Relaxed surfaces of NbNi2Ir (Cmcm)

Miller indices refer to the conventional cell with roughly a = 5.3 Å, b = 9.2 Å, c = 4.3 Å. A slab's termination, or an adsorbate's site, needn't be the most stable one. Unless it was free, the lattice is the bulk crystal's, which may come from another functional.

A (001) slab (4 Ir, 4 Nb and 8 Ni atoms), relaxed in RPBE:
16
Lattice="5.3787 0 0 -2.6921 4.6565 0 0 0 21.3016" pbc="T T F"
Ni 1.286 0.757 7.435
Ir -0.067 3.142 7.415
Ni 2.675 3.165 7.435
Nb 4.012 0.788 7.498
Nb -1.341 3.877 9.546
Ni 0.044 1.542 9.555
Ir 2.648 1.576 9.55
Ni 1.373 3.847 9.555
Ni 1.313 0.81 11.746
Ni 2.643 3.114 11.746
Nb 4.028 0.78 11.756
Ir 0.039 3.081 11.751
Nb -1.326 3.868 13.803
Ni 0.012 1.492 13.867
Ir 2.753 1.515 13.887
Ni 1.401 3.9 13.867

A (001) slab with CO added as an adsorbate (1 C, 4 Ir, 4 Nb, 8 Ni and 1 O atoms), relaxed in RPBE with the first 8 atoms held:
18
Lattice="2.6866 4.6565 0 -5.3787 0 0 0 0 21.3016" pbc="T T F"
Ni -4.093 0.757 6.185
Nb -1.366 0.788 6.248
Ir -0.067 3.142 6.165
Ni -2.704 3.165 6.185
Ni 0.044 1.542 8.305
Ir -2.731 1.576 8.3
Ni 1.373 3.847 8.305
Nb -1.341 3.877 8.296
Ni -4.061 0.826 10.514
Nb -1.359 0.784 10.504
Ni -2.747 3.103 10.513
Ir 0.019 3.093 10.48
Nb -1.358 3.887 12.525
Ni -0.037 1.529 12.601
Ni 1.344 3.924 12.601
Ir -2.783 1.606 12.818
C -2.619 1.51 14.676
O -2.501 1.441 15.832

A (001) slab with CO added as an adsorbate (1 C, 4 Ir, 4 Nb, 8 Ni and 1 O atoms), relaxed in RPBE with the first 8 atoms held:
18
Lattice="2.6866 4.6565 0 -5.3787 0 0 0 0 21.3016" pbc="T T F"
Ni -4.093 0.757 6.185
Nb -1.366 0.788 6.248
Ir -0.067 3.142 6.165
Ni -2.704 3.165 6.185
Ni 0.044 1.542 8.305
Ir -2.731 1.576 8.3
Ni 1.373 3.847 8.305
Nb -1.341 3.877 8.296
Ni -4.076 0.81 10.512
Nb -1.361 0.79 10.49
Ni -2.727 3.132 10.495
Ir 0.032 3.08 10.499
Nb -1.299 3.89 12.546
Ni 1.421 3.857 12.604
Ir -2.654 1.537 12.724
Ni 0.033 1.503 12.692
C -1.344 1.375 14.182
O -1.107 1.281 15.342
